Relaxed crystal structures

YCuS2 (P212121), relaxed in r2SCAN:
{"group": "P2_12_12_1", "cell": {"a": 4.209, "b": 6.057, "c": 12.559}, "sites": [["Cu", "4a", 0.0071, 0.189, 0.3714], ["Y", "4a", 0.2725, 0.6865, 0.3767], ["S", "4a", 0.2731, 0.6125, 0.7233], ["S", "4a", 0.2666, 1.0242, 0.5197]]}

NaLaS2 (P21/c), relaxed in r2SCAN:
{"group": "P2_1/c", "cell": {"a": 7.385, "b": 7.537, "c": 7.142, "beta": 107.03}, "sites": [["La", "4e", 0.29, 0.0714, 0.1912], ["Na", "4e", 0.1756, 0.6225, 0.1189], ["S", "4e", 0.0587, 0.3575, 0.2961], ["S", "4e", 0.5513, 0.2615, 0.0358]]}

LaAuS2 (P21/c), relaxed in r2SCAN:
{"group": "P2_1/c", "cell": {"a": 7.064, "b": 7.348, "c": 7.266, "beta": 100.61}, "sites": [["La", "4e", 0.2927, 0.0538, 0.2033], ["Au", "4e", 0.2215, 0.5464, 0.1516], ["S", "4e", 0.0703, 0.3477, 0.3257], ["S", "4e", 0.5802, 0.2664, -0.0042]]}
